Relaxed structures: Pm-3m TmAu(100) on R3c ZnSnO3(11-20)

7 cells of TmAu(100) on 2 of ZnSnO3(11-20), with [021] along [2-201]; the film is strained by +3.0% and −4.1% in the plane and +1.0% along its normal. The learned potential PET-MAD placed the film on the substrate, for up to three pairs of terminations. DFT then relaxed up to 6 Å on each side of the interface, with the rest of the substrate held and the rest of the film rigid, and the same atoms of each slab alone.

The interface (28 Au, 84 O, 28 Sn, 28 Tm and 28 Zn atoms), relaxed in r2SCAN+rVV10:
196
Lattice="0.5841 7.6424 0 -11.1355 0 0 0 0 46.08" pbc="T T F"
O -6.794 4.895 6.754
O -1.227 4.895 6.754
O -10.466 2.051 7.062
O -4.899 2.051 7.062
O -8.507 7.431 7.13
O -2.939 7.431 7.13
Zn -5.72 3.661 7.633
Zn -0.152 3.661 7.633
Zn -11.042 0.101 7.766
Zn -5.474 0.101 7.766
Sn -8.217 5.562 7.88
Sn -2.65 5.562 7.88
Sn -8.729 1.664 7.955
Sn -3.161 1.664 7.955
O -8.561 3.578 8.579
O -2.993 3.578 8.579
O -10.167 5.89 8.562
O -4.599 5.89 8.562
O -6.961 0.985 8.751
O -1.393 0.985 8.751
O -9.741 0.929 9.567
O -4.174 0.929 9.567
O -5.868 3.554 9.683
O -0.301 3.554 9.683
O -7.373 5.887 9.69
O -1.806 5.887 9.69
Sn -5.466 5.471 10.399
Sn 0.102 5.471 10.399
Sn -5.811 1.674 10.466
Sn -0.243 1.674 10.466
Zn -8.025 3.845 10.475
Zn -2.457 3.845 10.475
Zn -7.724 7.621 10.525
Zn -2.156 7.621 10.525
O -5.603 7.376 11.196
O -0.035 7.376 11.196
O -7.679 2.053 11.299
O -2.111 2.053 11.299
O -9.46 4.785 11.492
O -3.892 4.785 11.492
O -6.68 4.784 12.062
O -1.112 4.784 12.062
O -10.468 2.055 12.254
O -4.9 2.055 12.254
O -8.373 7.38 12.346
O -2.805 7.38 12.346
Zn -5.568 0 13.099
Zn -0.001 0 13.099
Sn -8.585 1.663 13.099
Sn -3.017 1.663 13.099
Zn -5.276 3.821 13.099
Zn 0.291 3.821 13.099
Sn -8.293 5.484 13.099
Sn -2.725 5.484 13.099
O -8.665 3.559 13.851
O -3.097 3.559 13.851
O -10.176 5.876 13.943
O -4.608 5.876 13.943
O -6.972 0.963 14.136
O -1.404 0.963 14.136
O -9.756 0.963 14.695
O -4.188 0.963 14.695
O -7.392 5.876 14.888
O -1.824 5.876 14.888
O -5.881 3.559 14.98
O -0.313 3.559 14.98
Zn -8.352 0 15.733
Zn -2.784 0 15.733
Sn -5.801 1.663 15.733
Sn -0.233 1.663 15.733
Zn -8.06 3.821 15.733
Zn -2.492 3.821 15.733
Sn -5.509 5.484 15.733
Sn 0.059 5.484 15.733
O -5.589 7.38 16.485
O -0.021 7.38 16.485
O -7.684 2.055 16.577
O -2.116 2.055 16.577
O -9.464 4.784 16.77
O -3.896 4.784 16.77
O -6.68 4.784 17.329
O -1.112 4.784 17.329
O -10.468 2.055 17.522
O -4.9 2.055 17.522
O -8.373 7.38 17.614
O -2.805 7.38 17.614
Zn -5.568 0 18.366
Zn -0.001 0 18.366
Sn -8.585 1.663 18.366
Sn -3.017 1.663 18.366
Zn -5.276 3.821 18.366
Zn 0.291 3.821 18.366
Sn -8.293 5.484 18.366
Sn -2.725 5.484 18.366
O -8.665 3.559 19.119
O -3.097 3.559 19.119
O -10.176 5.876 19.211
O -4.608 5.876 19.211
O -6.985 0.922 19.398
O -1.436 0.925 19.421
O -9.794 0.958 19.967
O -4.202 0.957 19.975
O -7.39 5.832 20.195
O -1.835 5.785 20.224
O -5.811 3.571 20.265
O -0.258 3.564 20.274
Zn -7.794 7.622 20.943
Zn -2.196 7.6 20.925
Sn -5.828 1.676 20.958
Sn -0.281 1.677 20.976
Zn -8.084 3.923 20.984
Zn -2.527 3.87 21.006
Sn -5.466 5.474 21.017
Sn 0.137 5.446 21.056
O -7.735 2.107 21.681
O -0.069 7.376 21.748
O -2.155 2.105 21.84
O -5.654 7.386 21.763
O -3.884 4.76 22.248
O -9.357 4.863 22.19
O -6.577 4.8 22.691
O -0.988 4.816 22.71
O -2.909 7.373 22.783
O -10.611 2.025 22.866
O -5.04 1.974 22.884
O -8.402 7.492 22.851
Zn -10.936 0.05 23.454
Zn -5.523 0.057 23.502
Sn -8.569 1.835 23.508
Zn -5.192 3.82 23.617
Sn -3.016 1.606 23.662
Sn -2.555 5.617 23.736
Sn -8.145 5.589 23.782
Zn -0.112 3.574 23.947
O 0.111 7.309 25.138
O -9.889 4.133 25.223
O -5.088 7.229 25.288
O -1.302 2.993 25.431
O -4.53 3.793 25.405
O -7.271 1.794 26.203
Tm -10.279 5.804 26.444
Tm -0.996 1.211 26.519
Tm -2.69 4.143 26.506
Tm -9.124 2.68 26.578
Tm -6.814 7.292 26.577
Tm -3.567 7.536 26.73
Tm -5.868 3.197 26.904
Au -7.97 4.794 28.218
Au -9.782 0.173 28.348
Au -1.375 6.443 28.306
Au -3.319 2.113 28.453
Au -4.696 5.589 28.616
Au -0.029 3.377 28.659
Au -6.204 0.994 28.851
Tm -8.786 2.317 30.136
Tm -0.92 1.122 30.178
Tm -2.312 4.38 30.171
Tm -10.185 5.575 30.182
Tm -5.543 3.371 30.326
Tm -6.985 6.607 30.254
Tm -3.518 7.632 30.339
Au -9.775 0.061 32.001
Au -6.51 1.153 32.001
Au -3.245 2.244 32.001
Au 0.02 3.336 32.001
Au -7.85 4.428 32.001
Au -4.585 5.52 32.001
Au -1.32 6.611 32.001
Tm -4.207 0.061 33.774
Tm -0.942 1.153 33.774
Tm -8.812 2.244 33.774
Tm -5.547 3.336 33.774
Tm -2.282 4.428 33.774
Tm -10.153 5.52 33.774
Tm -6.888 6.611 33.774
Au -9.774 0.062 35.599
Au -6.509 1.154 35.599
Au -3.244 2.246 35.599
Au 0.021 3.338 35.599
Au -7.85 4.429 35.599
Au -4.585 5.521 35.599
Au -1.32 6.613 35.599
Tm -4.212 0.057 37.449
Tm -0.947 1.149 37.449
Tm -8.818 2.241 37.449
Tm -5.553 3.333 37.449
Tm -2.288 4.424 37.449
Tm -10.158 5.516 37.449
Tm -6.893 6.608 37.449
Au -9.783 0.061 39.097
Au -6.518 1.153 39.097
Au -3.252 2.244 39.097
Au 0.013 3.336 39.097
Au -7.858 4.428 39.097
Au -4.593 5.52 39.097
Au -1.328 6.611 39.097

The strained slab of Pm-3m TmAu(100) alone (28 Au and 28 Tm atoms), relaxed in r2SCAN+rVV10:
56
Lattice="0.5841 7.6424 0 -11.1355 0 0 0 0 25.6" pbc="T T F"
Tm -5.582 3.349 6.728
Tm -2.28 4.45 6.729
Tm -8.886 2.263 6.789
Tm -10.113 5.534 6.796
Tm -4.226 0.076 6.915
Tm -1 1.165 6.865
Tm -6.865 6.628 6.868
Au -9.792 0.079 8.33
Au -6.582 1.252 8.321
Au -3.305 2.356 8.329
Au -0.032 3.397 8.336
Au -7.83 4.394 8.333
Au -4.557 5.439 8.332
Au -1.287 6.547 8.324
Tm -4.225 0.077 10.241
Tm -0.98 1.162 10.238
Tm -8.854 2.254 10.237
Tm -5.572 3.347 10.239
Tm -2.289 4.449 10.239
Tm -10.144 5.542 10.237
Tm -6.885 6.634 10.237
Au -9.791 0.077 11.987
Au -6.526 1.169 11.987
Au -3.261 2.26 11.987
Au 0.003 3.352 11.987
Au -7.867 4.444 11.987
Au -4.602 5.536 11.987
Au -1.337 6.627 11.987
Tm -4.224 0.077 13.76
Tm -0.959 1.169 13.76
Tm -8.829 2.26 13.76
Tm -5.564 3.352 13.76
Tm -2.299 4.444 13.76
Tm -10.17 5.536 13.76
Tm -6.905 6.627 13.76
Au -9.791 0.079 15.584
Au -6.526 1.17 15.584
Au -3.261 2.262 15.584
Au 0.004 3.354 15.584
Au -7.866 4.446 15.584
Au -4.601 5.537 15.584
Au -1.337 6.629 15.584
Tm -4.229 0.073 17.435
Tm -0.964 1.165 17.435
Tm -8.834 2.257 17.435
Tm -5.569 3.349 17.435
Tm -2.304 4.441 17.435
Tm -10.175 5.532 17.435
Tm -6.91 6.624 17.435
Au -9.799 0.077 19.083
Au -6.534 1.169 19.083
Au -3.269 2.26 19.083
Au -0.004 3.352 19.083
Au -7.875 4.444 19.083
Au -4.61 5.536 19.083
Au -1.345 6.627 19.083
